Relaxed structures from a DFT study of Cl at the Σ27 (115)[1-10] symmetric tilt grain boundary in fcc Cu

They can include metastable forms and reference structures, such as a clean host or a free molecule. Learned potentials proposed many of the starting structures, and made any amorphous part.

A periodic cell (1 Cl and 215 Cu atoms), relaxed in r2SCAN with the first 30 atoms held:
216
Lattice="7.5851 0 0 0 13.1378 0 0 0 24.9664" pbc="T T T"
Cu 0 7.559 0.283
Cu 2.528 7.559 0.283
Cu 5.057 7.559 0.283
Cu 1.264 2.945 0.716
Cu 3.793 2.945 0.716
Cu 6.321 2.945 0.716
Cu 1.264 5.498 1.005
Cu 3.793 5.498 1.005
Cu 6.321 5.498 1.005
Cu 0 10.713 0.956
Cu 2.528 10.713 0.956
Cu 5.057 10.713 0.956
Cu 1.264 12.79 1.396
Cu 3.793 12.79 1.396
Cu 6.321 12.79 1.396
Cu 1.264 6.221 23.57
Cu 3.793 6.221 23.57
Cu 6.321 6.221 23.57
Cu 0 4.144 24.01
Cu 2.528 4.144 24.01
Cu 5.057 4.144 24.01
Cu 1.264 12.067 23.961
Cu 3.793 12.067 23.961
Cu 6.321 12.067 23.961
Cu 1.264 9.514 24.25
Cu 3.793 9.514 24.25
Cu 6.321 9.514 24.25
Cu 0 0.99 24.683
Cu 2.528 0.99 24.683
Cu 5.057 0.99 24.683
Cu 1.262 8.714 2.028
Cu 3.79 8.714 2.027
Cu 6.319 8.713 2.027
Cu 0.002 1.593 2.284
Cu 2.53 1.593 2.283
Cu 5.059 1.593 2.281
Cu 2.526 4.092 2.634
Cu 5.055 4.093 2.633
Cu 7.583 4.093 2.635
Cu 2.523 6.678 3.009
Cu 5.051 6.68 3.006
Cu 7.579 6.678 3.008
Cu 1.263 10.962 3.077
Cu 3.789 10.962 3.076
Cu 6.32 10.962 3.076
Cu 1.265 0.123 3.8
Cu 3.792 0.126 3.799
Cu 6.32 0.124 3.799
Cu 1.262 2.544 4.226
Cu 3.791 2.546 4.224
Cu 6.316 2.546 4.224
Cu 2.523 9.129 4.162
Cu 5.05 9.131 4.16
Cu 7.578 9.129 4.161
Cu 1.258 4.982 4.606
Cu 3.786 4.984 4.605
Cu 6.313 4.984 4.606
Cu 2.526 11.609 5.133
Cu 5.052 11.61 5.129
Cu 7.579 11.61 5.133
Cu 1.252 7.339 5.247
Cu 3.782 7.338 5.249
Cu 6.307 7.339 5.248
Cu 2.523 0.904 5.777
Cu 5.05 0.905 5.773
Cu 7.577 0.902 5.776
Cu 2.52 3.3 6.228
Cu 5.046 3.298 6.233
Cu 7.575 3.299 6.227
Cu 1.253 9.845 6.224
Cu 3.783 9.845 6.227
Cu 6.309 9.845 6.226
Cu 2.513 5.684 6.677
Cu 5.041 5.675 6.684
Cu 7.571 5.683 6.676
Cu 1.254 12.359 7.178
Cu 3.787 12.363 7.181
Cu 6.306 12.361 7.18
Cu 2.51 8.092 7.336
Cu 5.039 8.091 7.334
Cu 7.57 8.092 7.335
Cu 1.25 1.601 7.811
Cu 3.795 1.601 7.813
Cu 6.291 1.601 7.812
Cu 1.246 4.042 8.245
Cu 3.772 4.039 8.254
Cu 6.309 4.039 8.253
Cu 2.513 10.571 8.292
Cu 5.039 10.575 8.295
Cu 7.567 10.572 8.292
Cu 1.243 6.453 8.695
Cu 3.775 6.456 8.684
Cu 6.297 6.456 8.682
Cu 2.537 13 9.329
Cu 7.542 12.999 9.331
Cu 1.243 8.763 9.412
Cu 3.772 8.757 9.411
Cu 6.298 8.757 9.41
Cu 5.04 13.03 9.396
Cu 2.561 2.4 9.748
Cu 7.518 2.399 9.751
Cu 5.039 2.462 9.84
Cu 2.522 5.009 10.21
Cu 5.035 4.995 10.205
Cu 7.548 5.007 10.21
Cu 3.778 11.032 10.432
Cu 6.296 11.034 10.431
Cu 1.245 11.058 10.429
Cu 1.247 6.948 11.126
Cu 3.769 6.946 11.118
Cu 6.309 6.947 11.116
Cu 1.245 0.733 11.262
Cu 3.784 0.97 11.435
Cu 6.294 0.969 11.435
Cu 5.036 9.034 11.539
Cu 2.505 9.057 11.533
Cu 7.565 9.059 11.532
Cl 1.258 3.25 11.701
Cu 3.816 3.607 11.76
Cu 6.254 3.604 11.758
Cu 2.527 12.067 12.276
Cu 5.037 12.086 12.258
Cu 7.549 12.068 12.275
Cu 2.525 5.63 12.828
Cu 5.041 5.57 12.777
Cu 7.556 5.624 12.823
Cu 1.24 10.154 13.273
Cu 3.771 10.157 13.27
Cu 6.296 10.159 13.269
Cu 5.036 2.472 13.483
Cu 1.248 7.648 13.532
Cu 3.791 7.653 13.529
Cu 6.293 7.655 13.527
Cu 2.544 2.524 13.568
Cu 7.528 2.522 13.559
Cu 1.247 0.407 13.835
Cu 3.767 0.393 13.873
Cu 6.311 0.394 13.872
Cu 3.778 4.49 14.59
Cu 6.305 4.492 14.591
Cu 1.245 4.555 14.674
Cu 2.503 11.582 14.792
Cu 5.034 11.585 14.786
Cu 7.564 11.582 14.791
Cu 2.513 9.07 15.17
Cu 5.04 9.07 15.173
Cu 7.567 9.071 15.17
Cu 5.044 6.508 15.55
Cu 1.243 2.208 15.616
Cu 3.78 2.198 15.615
Cu 6.294 2.2 15.613
Cu 2.526 6.529 15.553
Cu 7.561 6.529 15.555
Cu 1.24 13.049 16.297
Cu 3.772 13.039 16.31
Cu 6.295 13.04 16.309
Cu 2.522 4.012 16.727
Cu 5.043 4.023 16.716
Cu 7.561 4.012 16.73
Cu 1.249 10.638 16.741
Cu 3.778 10.635 16.741
Cu 6.305 10.635 16.742
Cu 1.253 8.205 17.135
Cu 3.782 8.204 17.136
Cu 6.311 8.205 17.137
Cu 2.511 1.526 17.679
Cu 5.04 1.532 17.673
Cu 7.566 1.526 17.68
Cu 1.256 5.837 17.745
Cu 3.785 5.838 17.749
Cu 6.314 5.838 17.749
Cu 2.512 12.26 18.307
Cu 5.042 12.26 18.314
Cu 7.57 12.262 18.307
Cu 2.522 9.878 18.746
Cu 5.049 9.88 18.747
Cu 7.577 9.88 18.747
Cu 1.255 3.284 18.766
Cu 3.784 3.287 18.768
Cu 6.31 3.286 18.77
Cu 2.525 7.491 19.18
Cu 5.053 7.491 19.178
Cu 7.583 7.492 19.181
Cu 1.25 0.769 19.754
Cu 3.78 0.77 19.751
Cu 6.306 0.771 19.751
Cu 2.526 5.069 19.811
Cu 5.055 5.069 19.811
Cu 7.584 5.068 19.812
Cu 1.258 11.552 20.373
Cu 3.785 11.552 20.375
Cu 6.317 11.553 20.374
Cu 1.264 9.118 20.745
Cu 3.792 9.117 20.745
Cu 6.319 9.118 20.745
Cu 2.522 2.569 20.818
Cu 5.051 2.569 20.817
Cu 7.58 2.57 20.818
Cu 1.269 6.703 21.16
Cu 3.797 6.703 21.16
Cu 6.325 6.703 21.16
Cu 1.264 4.406 21.882
Cu 3.792 4.407 21.881
Cu 6.32 4.407 21.881
Cu 2.521 0.111 21.976
Cu 5.05 0.109 21.976
Cu 7.578 0.11 21.977
Cu 2.526 10.659 22.338
Cu 5.055 10.659 22.339
Cu 7.584 10.658 22.338
Cu 0.004 8.161 22.684
Cu 2.533 8.161 22.684
Cu 5.061 8.161 22.685
Cu 1.262 2.153 22.945
Cu 3.79 2.152 22.943
Cu 6.319 2.152 22.942

A periodic cell (1 Cl and 215 Cu atoms), relaxed in r2SCAN with the first 30 atoms held:
216
Lattice="7.5851 0 0 0 13.1378 0 0 0 24.9664" pbc="T T T"
Cu 0 7.559 0.283
Cu 2.528 7.559 0.283
Cu 5.057 7.559 0.283
Cu 1.264 2.945 0.716
Cu 3.793 2.945 0.716
Cu 6.321 2.945 0.716
Cu 1.264 5.498 1.005
Cu 3.793 5.498 1.005
Cu 6.321 5.498 1.005
Cu 0 10.713 0.956
Cu 2.528 10.713 0.956
Cu 5.057 10.713 0.956
Cu 1.264 12.79 1.396
Cu 3.793 12.79 1.396
Cu 6.321 12.79 1.396
Cu 1.264 6.221 23.57
Cu 3.793 6.221 23.57
Cu 6.321 6.221 23.57
Cu 0 4.144 24.01
Cu 2.528 4.144 24.01
Cu 5.057 4.144 24.01
Cu 1.264 12.067 23.961
Cu 3.793 12.067 23.961
Cu 6.321 12.067 23.961
Cu 1.264 9.514 24.25
Cu 3.793 9.514 24.25
Cu 6.321 9.514 24.25
Cu 0 0.99 24.683
Cu 2.528 0.99 24.683
Cu 5.057 0.99 24.683
Cu 1.262 8.725 2.028
Cu 3.79 8.725 2.028
Cu 6.319 8.726 2.027
Cu 0.003 1.591 2.283
Cu 2.53 1.593 2.283
Cu 5.06 1.592 2.283
Cu 2.526 4.09 2.626
Cu 5.055 4.091 2.627
Cu 7.583 4.09 2.627
Cu 2.524 6.686 2.991
Cu 5.052 6.686 2.992
Cu 7.581 6.686 2.994
Cu 1.262 10.979 3.088
Cu 3.79 10.979 3.088
Cu 6.319 10.979 3.088
Cu 1.266 0.137 3.812
Cu 3.794 0.139 3.812
Cu 6.321 0.138 3.811
Cu 3.791 2.55 4.22
Cu 6.32 2.549 4.226
Cu 1.261 2.55 4.227
Cu 2.523 9.147 4.161
Cu 5.051 9.148 4.16
Cu 7.579 9.147 4.16
Cu 1.258 4.99 4.588
Cu 3.786 4.988 4.587
Cu 6.317 4.99 4.586
Cu 1.251 7.348 5.223
Cu 3.781 7.344 5.222
Cu 6.311 7.348 5.222
Cu 2.524 11.64 5.159
Cu 5.051 11.64 5.157
Cu 7.58 11.64 5.157
Cu 2.521 0.919 5.804
Cu 5.052 0.919 5.804
Cu 7.579 0.919 5.804
Cu 2.531 3.304 6.214
Cu 5.037 3.304 6.214
Cu 7.576 3.306 6.227
Cu 1.252 9.867 6.221
Cu 3.783 9.871 6.22
Cu 6.313 9.867 6.22
Cu 2.52 5.688 6.65
Cu 5.041 5.688 6.65
Cu 7.572 5.689 6.661
Cu 1.255 12.396 7.229
Cu 3.782 12.402 7.233
Cu 6.31 12.397 7.23
Cu 2.521 8.114 7.299
Cu 5.036 8.114 7.3
Cu 7.57 8.1 7.314
Cu 1.253 1.617 7.865
Cu 3.779 1.626 7.871
Cu 6.303 1.615 7.868
Cu 1.285 4.031 8.198
Cu 6.269 4.028 8.202
Cu 3.777 4.057 8.245
Cu 2.514 10.59 8.282
Cu 5.041 10.591 8.283
Cu 7.57 10.589 8.283
Cu 1.31 6.491 8.631
Cu 6.246 6.486 8.632
Cu 3.779 6.473 8.668
Cu 1.243 8.775 9.389
Cu 3.772 8.774 9.385
Cu 6.303 8.773 9.387
Cu 7.568 13.04 9.443
Cu 2.514 13.067 9.45
Cu 5.036 13.07 9.451
Cu 7.567 2.41 9.841
Cu 2.509 2.499 9.859
Cu 5.041 2.498 9.861
Cu 2.562 5.006 10.219
Cu 4.982 5.005 10.222
Cl 7.582 5.135 10.25
Cu 1.246 11.054 10.41
Cu 3.775 11.052 10.409
Cu 6.303 11.055 10.409
Cu 3.773 6.983 11.111
Cu 6.247 7.026 11.148
Cu 1.298 7.031 11.152
Cu 3.774 1.046 11.473
Cu 1.249 1.055 11.486
Cu 6.302 1.056 11.483
Cu 2.512 9.104 11.511
Cu 5.031 9.103 11.51
Cu 7.563 9.089 11.514
Cu 1.258 3.608 11.818
Cu 3.767 3.624 11.801
Cu 6.275 3.608 11.818
Cu 2.508 12.126 12.215
Cu 5.042 12.128 12.214
Cu 7.567 12.126 12.216
Cu 2.51 5.605 12.798
Cu 5.035 5.606 12.797
Cu 7.564 5.66 12.922
Cu 1.24 10.201 13.249
Cu 3.77 10.197 13.248
Cu 6.299 10.202 13.249
Cu 2.506 2.405 13.46
Cu 5.029 2.404 13.459
Cu 7.56 2.408 13.459
Cu 1.255 7.686 13.526
Cu 3.776 7.669 13.512
Cu 6.296 7.686 13.522
Cu 1.243 0.334 13.894
Cu 3.772 0.336 13.884
Cu 6.301 0.334 13.892
Cu 1.255 4.398 14.532
Cu 3.775 4.419 14.539
Cu 6.29 4.399 14.534
Cu 2.506 11.556 14.806
Cu 5.03 11.556 14.807
Cu 7.561 11.555 14.81
Cu 2.514 9.063 15.158
Cu 5.039 9.061 15.158
Cu 7.567 9.064 15.161
Cu 2.518 6.466 15.503
Cu 5.042 6.466 15.501
Cu 7.571 6.464 15.515
Cu 1.242 2.155 15.592
Cu 3.771 2.164 15.583
Cu 6.3 2.155 15.591
Cu 1.239 13.012 16.326
Cu 3.766 13.018 16.323
Cu 6.294 13.012 16.326
Cu 2.511 3.995 16.671
Cu 5.043 3.995 16.672
Cu 7.57 3.995 16.669
Cu 3.776 10.607 16.75
Cu 1.25 10.606 16.751
Cu 6.303 10.606 16.751
Cu 1.255 8.167 17.109
Cu 3.782 8.169 17.112
Cu 6.309 8.166 17.11
Cu 2.51 1.518 17.669
Cu 5.036 1.518 17.668
Cu 7.565 1.514 17.671
Cu 1.258 5.805 17.728
Cu 3.786 5.806 17.73
Cu 6.312 5.804 17.728
Cu 2.512 12.241 18.32
Cu 5.039 12.242 18.32
Cu 7.568 12.24 18.321
Cu 1.251 3.286 18.739
Cu 3.781 3.289 18.733
Cu 6.311 3.286 18.738
Cu 2.52 9.856 18.747
Cu 5.048 9.856 18.747
Cu 7.576 9.854 18.744
Cu 2.525 7.469 19.163
Cu 5.054 7.468 19.163
Cu 7.582 7.468 19.163
Cu 1.251 0.763 19.747
Cu 3.779 0.763 19.749
Cu 6.306 0.763 19.747
Cu 2.525 5.056 19.807
Cu 5.055 5.055 19.807
Cu 7.583 5.057 19.807
Cu 1.255 11.541 20.378
Cu 3.783 11.541 20.378
Cu 6.312 11.541 20.378
Cu 1.262 9.105 20.742
Cu 3.79 9.105 20.742
Cu 6.319 9.105 20.742
Cu 2.522 2.573 20.798
Cu 5.05 2.573 20.798
Cu 7.579 2.569 20.802
Cu 1.269 6.695 21.155
Cu 3.798 6.695 21.154
Cu 6.326 6.695 21.156
Cu 1.263 4.402 21.881
Cu 3.792 4.403 21.881
Cu 6.321 4.402 21.882
Cu 2.521 0.105 21.972
Cu 5.05 0.105 21.972
Cu 7.578 0.107 21.97
Cu 2.525 10.652 22.339
Cu 5.053 10.652 22.339
Cu 7.582 10.652 22.34
Cu 0.004 8.157 22.683
Cu 2.532 8.156 22.683
Cu 5.061 8.156 22.683
Cu 1.263 2.148 22.935
Cu 3.79 2.148 22.933
Cu 6.317 2.147 22.934

A periodic cell (1 Cl and 216 Cu atoms), relaxed in r2SCAN with the first 30 atoms held:
217
Lattice="7.5851 0 0 0 13.1378 0 0 0 24.9664" pbc="T T T"
Cu 0 7.559 0.283
Cu 2.528 7.559 0.283
Cu 5.057 7.559 0.283
Cu 1.264 2.945 0.716
Cu 3.793 2.945 0.716
Cu 6.321 2.945 0.716
Cu 1.264 5.498 1.005
Cu 3.793 5.498 1.005
Cu 6.321 5.498 1.005
Cu 0 10.713 0.956
Cu 2.528 10.713 0.956
Cu 5.057 10.713 0.956
Cu 1.264 12.79 1.396
Cu 3.793 12.79 1.396
Cu 6.321 12.79 1.396
Cu 1.264 6.221 23.57
Cu 3.793 6.221 23.57
Cu 6.321 6.221 23.57
Cu 0 4.144 24.01
Cu 2.528 4.144 24.01
Cu 5.057 4.144 24.01
Cu 1.264 12.067 23.961
Cu 3.793 12.067 23.961
Cu 6.321 12.067 23.961
Cu 1.264 9.514 24.25
Cu 3.793 9.514 24.25
Cu 6.321 9.514 24.25
Cu 0 0.99 24.683
Cu 2.528 0.99 24.683
Cu 5.057 0.99 24.683
Cu 1.264 8.699 2.012
Cu 3.79 8.701 2.01
Cu 6.318 8.698 2.012
Cu 0.003 1.589 2.279
Cu 2.531 1.589 2.279
Cu 5.061 1.59 2.279
Cu 2.526 4.09 2.633
Cu 5.057 4.091 2.633
Cu 7.584 4.089 2.634
Cu 2.524 6.673 3.013
Cu 5.051 6.673 3.011
Cu 7.581 6.666 3.011
Cu 1.265 10.934 3.043
Cu 3.792 10.937 3.044
Cu 6.319 10.934 3.043
Cu 1.266 0.104 3.785
Cu 3.794 0.106 3.78
Cu 6.322 0.103 3.785
Cu 2.527 9.095 4.136
Cu 5.048 9.094 4.135
Cu 7.58 9.091 4.128
Cu 1.263 2.533 4.215
Cu 3.792 2.537 4.211
Cu 6.321 2.533 4.216
Cu 1.258 4.972 4.609
Cu 3.786 4.98 4.603
Cu 6.315 4.973 4.608
Cu 7.582 11.547 5.056
Cu 2.527 11.555 5.057
Cu 5.053 11.553 5.057
Cu 1.253 7.324 5.262
Cu 3.781 7.327 5.27
Cu 6.31 7.324 5.261
Cu 2.529 0.883 5.745
Cu 5.048 0.883 5.745
Cu 7.581 0.881 5.743
Cu 2.525 3.283 6.21
Cu 5.046 3.283 6.21
Cu 7.578 3.283 6.213
Cu 1.257 9.793 6.19
Cu 3.784 9.81 6.209
Cu 6.31 9.793 6.191
Cu 2.515 5.668 6.685
Cu 5.044 5.669 6.684
Cu 7.572 5.667 6.691
Cu 1.268 12.273 7.034
Cu 6.301 12.273 7.035
Cu 3.785 12.273 7.054
Cu 2.515 8.078 7.366
Cu 5.038 8.078 7.365
Cu 7.569 8.066 7.362
Cu 1.249 1.583 7.773
Cu 3.783 1.559 7.793
Cu 6.315 1.581 7.777
Cu 1.264 4.032 8.224
Cu 3.779 4.026 8.218
Cu 6.293 4.034 8.223
Cu 2.504 10.51 8.291
Cu 5.051 10.511 8.293
Cu 7.571 10.469 8.27
Cu 1.261 6.432 8.703
Cu 3.773 6.433 8.712
Cu 6.285 6.433 8.703
Cu 7.574 12.785 9.008
Cu 2.491 12.884 9.103
Cu 5.071 12.885 9.11
Cu 1.243 8.701 9.467
Cu 3.773 8.739 9.469
Cu 6.302 8.702 9.466
Cu 2.512 2.431 9.752
Cu 5.04 2.432 9.752
Cu 7.568 2.614 9.764
Cu 2.538 4.936 10.223
Cu 5.006 4.936 10.223
Cu 7.564 5.02 10.192
Cu 1.26 10.942 10.487
Cu 6.292 10.938 10.487
Cu 3.776 11.071 10.464
Cu 3.773 0.546 10.92
Cl 7.566 0.64 11.008
Cu 1.264 6.885 11.172
Cu 3.776 6.895 11.161
Cu 6.287 6.887 11.172
Cu 2.516 8.988 11.603
Cu 5.03 8.991 11.603
Cu 7.567 8.976 11.611
Cu 3.769 3.303 11.709
Cu 1.228 3.715 11.775
Cu 6.314 3.714 11.777
Cu 1.92 1.457 11.987
Cu 5.627 1.456 11.987
Cu 2.503 12.115 12.339
Cu 5.047 12.114 12.334
Cu 7.568 12.021 12.449
Cu 2.543 5.497 12.839
Cu 5.009 5.501 12.842
Cu 7.567 5.563 12.861
Cu 1.257 10.155 13.307
Cu 3.772 10.17 13.3
Cu 6.288 10.156 13.306
Cu 1.257 7.612 13.593
Cu 3.776 7.62 13.586
Cu 6.297 7.616 13.59
Cu 3.779 0.688 13.688
Cu 7.563 2.765 13.665
Cu 2.496 2.937 13.76
Cu 5.048 2.938 13.76
Cu 1.254 0.542 14.055
Cu 6.303 0.544 14.056
Cu 1.233 4.747 14.821
Cu 6.319 4.745 14.822
Cu 7.564 11.64 14.849
Cu 2.514 11.683 14.786
Cu 5.029 11.687 14.782
Cu 3.775 4.765 14.852
Cu 7.57 9.134 15.204
Cu 2.514 9.158 15.204
Cu 5.041 9.159 15.201
Cu 1.232 2.315 15.741
Cu 3.774 2.315 15.714
Cu 6.314 2.315 15.743
Cu 2.513 6.707 15.679
Cu 5.047 6.706 15.678
Cu 7.572 6.694 15.681
Cu 3.77 0.012 16.271
Cu 1.238 13.106 16.388
Cu 6.301 13.107 16.388
Cu 1.256 10.715 16.774
Cu 3.78 10.748 16.751
Cu 6.299 10.716 16.774
Cu 2.511 4.079 16.868
Cu 5.047 4.08 16.869
Cu 7.572 4.09 16.878
Cu 1.256 8.323 17.206
Cu 3.784 8.34 17.202
Cu 6.31 8.324 17.207
Cu 2.519 1.571 17.743
Cu 5.032 1.571 17.744
Cu 7.568 1.568 17.765
Cu 1.26 5.942 17.793
Cu 3.786 5.942 17.78
Cu 6.313 5.943 17.792
Cu 2.526 12.321 18.339
Cu 5.029 12.32 18.341
Cu 7.568 12.304 18.368
Cu 7.577 9.943 18.788
Cu 2.527 9.957 18.786
Cu 5.046 9.957 18.788
Cu 1.258 3.299 18.871
Cu 3.783 3.301 18.868
Cu 6.31 3.298 18.871
Cu 2.529 7.562 19.22
Cu 5.052 7.563 19.22
Cu 7.584 7.557 19.224
Cu 1.256 0.792 19.807
Cu 3.78 0.796 19.808
Cu 6.304 0.791 19.808
Cu 2.528 5.121 19.814
Cu 5.055 5.121 19.814
Cu 7.584 5.117 19.813
Cu 1.26 11.585 20.411
Cu 3.785 11.59 20.414
Cu 6.309 11.584 20.412
Cu 6.32 9.149 20.772
Cu 1.265 9.151 20.771
Cu 3.792 9.154 20.776
Cu 2.523 2.577 20.881
Cu 5.051 2.576 20.881
Cu 7.579 2.573 20.88
Cu 1.27 6.728 21.172
Cu 3.798 6.729 21.172
Cu 6.325 6.727 21.172
Cu 1.262 4.429 21.879
Cu 3.791 4.431 21.878
Cu 6.321 4.429 21.879
Cu 2.522 0.131 22.017
Cu 5.05 0.129 22.017
Cu 7.579 0.129 22.015
Cu 2.526 10.668 22.357
Cu 5.055 10.668 22.358
Cu 7.583 10.667 22.354
Cu 0.004 8.166 22.694
Cu 2.532 8.165 22.695
Cu 5.061 8.165 22.695
Cu 1.262 2.174 22.977
Cu 3.79 2.174 22.979
Cu 6.319 2.173 22.977

A periodic cell (1 Cl and 215 Cu atoms), relaxed in r2SCAN with the first 30 atoms held:
216
Lattice="7.5851 0 0 0 13.1378 0 0 0 24.9664" pbc="T T T"
Cu 0 7.559 0.283
Cu 2.528 7.559 0.283
Cu 5.057 7.559 0.283
Cu 1.264 2.945 0.716
Cu 3.793 2.945 0.716
Cu 6.321 2.945 0.716
Cu 1.264 5.498 1.005
Cu 3.793 5.498 1.005
Cu 6.321 5.498 1.005
Cu 0 10.713 0.956
Cu 2.528 10.713 0.956
Cu 5.057 10.713 0.956
Cu 1.264 12.79 1.396
Cu 3.793 12.79 1.396
Cu 6.321 12.79 1.396
Cu 1.264 6.221 23.57
Cu 3.793 6.221 23.57
Cu 6.321 6.221 23.57
Cu 0 4.144 24.01
Cu 2.528 4.144 24.01
Cu 5.057 4.144 24.01
Cu 1.264 12.067 23.961
Cu 3.793 12.067 23.961
Cu 6.321 12.067 23.961
Cu 1.264 9.514 24.25
Cu 3.793 9.514 24.25
Cu 6.321 9.514 24.25
Cu 0 0.99 24.683
Cu 2.528 0.99 24.683
Cu 5.057 0.99 24.683
Cu 1.262 8.715 2.031
Cu 3.79 8.714 2.035
Cu 6.319 8.714 2.031
Cu 0.003 1.589 2.282
Cu 2.53 1.589 2.28
Cu 5.06 1.589 2.281
Cu 2.526 4.089 2.629
Cu 5.055 4.089 2.629
Cu 7.583 4.089 2.629
Cu 2.52 6.681 3.005
Cu 5.051 6.682 3.004
Cu 7.579 6.678 3.008
Cu 1.263 10.965 3.08
Cu 3.791 10.965 3.071
Cu 6.319 10.964 3.079
Cu 1.265 0.123 3.806
Cu 3.793 0.125 3.804
Cu 6.323 0.122 3.807
Cu 1.262 2.537 4.22
Cu 3.79 2.539 4.22
Cu 6.319 2.537 4.22
Cu 2.523 9.137 4.172
Cu 5.05 9.136 4.172
Cu 7.58 9.135 4.17
Cu 1.258 4.976 4.597
Cu 3.786 4.985 4.587
Cu 6.313 4.976 4.596
Cu 2.536 11.604 5.132
Cu 5.042 11.604 5.131
Cu 7.582 11.607 5.142
Cu 1.253 7.337 5.243
Cu 3.779 7.337 5.245
Cu 6.306 7.337 5.242
Cu 2.528 0.891 5.794
Cu 5.045 0.892 5.793
Cu 7.58 0.888 5.799
Cu 2.529 3.294 6.208
Cu 5.038 3.296 6.207
Cu 7.577 3.284 6.217
Cu 1.26 9.848 6.241
Cu 6.304 9.849 6.241
Cu 3.782 9.854 6.259
Cu 2.514 5.672 6.662
Cu 5.041 5.673 6.661
Cu 7.57 5.666 6.659
Cu 1.272 12.339 7.172
Cu 3.783 12.348 7.233
Cu 6.296 12.34 7.17
Cu 2.513 8.088 7.337
Cu 5.038 8.087 7.335
Cu 7.568 8.07 7.322
Cu 1.275 1.631 7.804
Cu 6.289 1.636 7.798
Cu 3.782 1.587 7.865
Cu 1.25 4.03 8.225
Cu 3.777 4.032 8.222
Cu 6.303 4.033 8.224
Cu 7.57 10.493 8.288
Cu 2.502 10.564 8.351
Cu 5.051 10.561 8.353
Cu 1.247 6.432 8.662
Cu 3.773 6.445 8.668
Cu 6.299 6.433 8.662
Cu 1.241 8.699 9.43
Cu 3.772 8.73 9.435
Cu 6.302 8.699 9.428
Cu 2.559 13.015 9.441
Cu 5 13.015 9.438
Cu 2.507 2.478 9.827
Cu 5.047 2.479 9.827
Cu 7.571 2.542 9.833
Cl 7.539 12.944 9.926
Cu 2.514 4.967 10.174
Cu 5.028 4.968 10.175
Cu 7.563 4.986 10.175
Cu 3.778 10.983 10.514
Cu 1.283 10.846 10.574
Cu 6.271 10.836 10.58
Cu 1.25 6.863 11.112
Cu 3.773 6.878 11.107
Cu 6.296 6.864 11.112
Cu 3.782 1.066 11.455
Cu 1.307 1.221 11.641
Cu 6.26 1.224 11.646
Cu 2.514 8.919 11.591
Cu 5.03 8.918 11.593
Cu 7.566 8.903 11.603
Cu 3.769 3.608 11.747
Cu 1.24 3.668 11.765
Cu 6.299 3.669 11.767
Cu 2.514 12.189 12.253
Cu 5.04 12.189 12.259
Cu 7.572 12.15 12.344
Cu 2.515 5.552 12.799
Cu 5.03 5.554 12.799
Cu 7.565 5.569 12.809
Cu 1.25 10.192 13.217
Cu 3.771 10.201 13.213
Cu 6.293 10.192 13.218
Cu 2.506 2.543 13.512
Cu 5.034 2.539 13.51
Cu 7.563 2.538 13.513
Cu 1.251 7.616 13.539
Cu 3.776 7.621 13.53
Cu 6.302 7.617 13.537
Cu 1.25 0.422 13.943
Cu 3.774 0.432 13.895
Cu 6.3 0.422 13.946
Cu 1.248 4.5 14.612
Cu 3.775 4.496 14.612
Cu 6.302 4.5 14.613
Cu 2.509 11.587 14.778
Cu 5.031 11.588 14.779
Cu 7.562 11.576 14.795
Cu 2.513 9.084 15.133
Cu 5.042 9.083 15.134
Cu 7.57 9.077 15.135
Cu 2.519 6.518 15.549
Cu 5.042 6.517 15.548
Cu 1.242 2.216 15.633
Cu 3.772 2.212 15.62
Cu 6.3 2.216 15.633
Cu 7.573 6.515 15.551
Cu 1.24 13.039 16.332
Cu 3.768 13.045 16.31
Cu 6.295 13.04 16.333
Cu 2.517 4.027 16.727
Cu 5.041 4.027 16.728
Cu 7.571 4.029 16.729
Cu 1.25 10.633 16.731
Cu 3.777 10.637 16.733
Cu 6.302 10.633 16.731
Cu 1.255 8.206 17.113
Cu 3.784 8.213 17.113
Cu 6.311 8.208 17.114
Cu 2.513 1.531 17.685
Cu 5.035 1.531 17.686
Cu 7.567 1.529 17.69
Cu 1.26 5.846 17.746
Cu 3.786 5.848 17.75
Cu 6.313 5.847 17.747
Cu 2.515 12.26 18.318
Cu 5.036 12.26 18.319
Cu 7.568 12.256 18.322
Cu 2.518 9.881 18.739
Cu 5.049 9.88 18.74
Cu 7.576 9.877 18.737
Cu 1.255 3.29 18.77
Cu 3.782 3.291 18.772
Cu 6.31 3.29 18.77
Cu 2.527 7.497 19.17
Cu 5.055 7.497 19.171
Cu 7.584 7.495 19.169
Cu 1.252 0.77 19.757
Cu 3.778 0.771 19.761
Cu 6.306 0.77 19.758
Cu 2.526 5.074 19.81
Cu 5.055 5.074 19.81
Cu 7.583 5.073 19.807
Cu 1.256 11.553 20.379
Cu 3.784 11.553 20.382
Cu 6.311 11.552 20.38
Cu 1.261 9.119 20.739
Cu 3.791 9.12 20.739
Cu 6.321 9.119 20.741
Cu 2.522 2.573 20.821
Cu 5.051 2.573 20.82
Cu 7.579 2.573 20.819
Cu 1.27 6.707 21.155
Cu 3.798 6.707 21.156
Cu 6.326 6.706 21.156
Cu 1.262 4.411 21.88
Cu 3.791 4.411 21.88
Cu 6.321 4.411 21.881
Cu 2.522 0.112 21.98
Cu 5.05 0.112 21.981
Cu 7.579 0.112 21.979
Cu 2.524 10.656 22.34
Cu 5.054 10.655 22.341
Cu 7.583 10.657 22.34
Cu 0.005 8.161 22.683
Cu 2.533 8.161 22.682
Cu 5.061 8.161 22.682
Cu 1.262 2.155 22.944
Cu 3.791 2.156 22.946
Cu 6.319 2.154 22.943
